Relaxed structures: WInO4

A uniaxial stress strained WInO4 along [010]. Positive strain is tensile. Indices refer to the conventional cell of the ordered crystal (Cmmm). On the tetragonal axes of the simpler crystal in which In and W aren't told apart, [010] is of the type <110>. The atoms and the rest of the lattice relaxed, so that the only stress is the imposed one.

WInO4 (Cmmm), relaxed in PBEsol (VASP):
{"group": "Cmmm", "cell": {"a": 6.806, "b": 7.028, "c": 3.034}, "sites": [["In", "2a", 0, 0, 0], ["O", "4h", 0.221, 0, 0.5], ["O", "4i", 0, 0.3082, 0], ["W", "2c", 0, 0.5, 0.5]]}

WInO4 (Cmmm), -2% uniaxial strain along [010], relaxed in r2SCAN (VASP):
{"group": "Cmmm", "cell": {"a": 6.768, "b": 6.867, "c": 3.097}, "sites": [["In", "2a", 0, 0, 0], ["O", "4h", 0.2199, 0, 0.5], ["O", "4i", 0, 0.3082, 0], ["W", "2c", 0, 0.5, 0.5]]}

WInO4 (Cmmm), -2% uniaxial strain along [010], relaxed in PBEsol (VASP):
{"group": "Cmmm", "cell": {"a": 6.794, "b": 6.888, "c": 3.066}, "sites": [["In", "2a", 0, 0, 0], ["O", "4h", 0.221, 0, 0.5], ["O", "4i", 0, 0.308, 0], ["W", "2c", 0, 0.5, 0.5]]}

WInO4 (Cmmm), -1% uniaxial strain along [010], relaxed in r2SCAN (VASP):
{"group": "Cmmm", "cell": {"a": 6.775, "b": 6.937, "c": 3.078}, "sites": [["In", "2a", 0, 0, 0], ["O", "4h", 0.22, 0, 0.5], ["O", "4i", 0, 0.3081, 0], ["W", "2c", 0, 0.5, 0.5]]}

WInO4 (Cmmm), -1% uniaxial strain along [010], relaxed in PBEsol (VASP):
{"group": "Cmmm", "cell": {"a": 6.801, "b": 6.959, "c": 3.049}, "sites": [["In", "2a", 0, 0, 0], ["O", "4h", 0.2211, 0, 0.5], ["O", "4i", 0, 0.308, 0], ["W", "2c", 0, 0.5, 0.5]]}

WInO4 (Cmmm), +1% uniaxial strain along [010], relaxed in r2SCAN (VASP):
{"group": "Cmmm", "cell": {"a": 6.785, "b": 7.077, "c": 3.046}, "sites": [["In", "2a", 0, 0, 0], ["O", "4h", 0.22, 0, 0.5], ["O", "4i", 0, 0.3084, 0], ["W", "2c", 0, 0.5, 0.5]]}

WInO4 (Cmmm), +1% uniaxial strain along [010], relaxed in PBEsol (VASP):
{"group": "Cmmm", "cell": {"a": 6.809, "b": 7.099, "c": 3.02}, "sites": [["In", "2a", 0, 0, 0], ["O", "4h", 0.221, 0, 0.5], ["O", "4i", 0, 0.3086, 0], ["W", "2c", 0, 0.5, 0.5]]}

WInO4 (Cmmm), +2% uniaxial strain along [010], relaxed in r2SCAN (VASP):
{"group": "Cmmm", "cell": {"a": 6.788, "b": 7.147, "c": 3.033}, "sites": [["In", "2a", 0, 0, 0], ["O", "4h", 0.2199, 0, 0.5], ["O", "4i", 0, 0.3088, 0], ["W", "2c", 0, 0.5, 0.5]]}

WInO4 (Cmmm), +2% uniaxial strain along [010], relaxed in PBEsol (VASP):
{"group": "Cmmm", "cell": {"a": 6.812, "b": 7.169, "c": 3.008}, "sites": [["In", "2a", 0, 0, 0], ["O", "4h", 0.2208, 0, 0.5], ["O", "4i", 0, 0.3092, 0], ["W", "2c", 0, 0.5, 0.5]]}

WInO4 (Cmmm), +2% uniaxial strain along [010], other dimensions held, relaxed in r2SCAN (VASP):
{"group": "Cmmm", "cell": {"a": 6.781, "b": 7.147, "c": 3.061}, "sites": [["In", "2a", 0, 0, 0], ["O", "4h", 0.2193, 0, 0.5], ["O", "4i", 0, 0.31, 0], ["W", "2c", 0, 0.5, 0.5]]}

WInO4 (Cmmm), +2% uniaxial strain along [010], other dimensions held, relaxed in PBEsol (VASP):
{"group": "Cmmm", "cell": {"a": 6.806, "b": 7.169, "c": 3.033}, "sites": [["In", "2a", 0, 0, 0], ["O", "4h", 0.2203, 0, 0.5], ["O", "4i", 0, 0.3102, 0], ["W", "2c", 0, 0.5, 0.5]]}
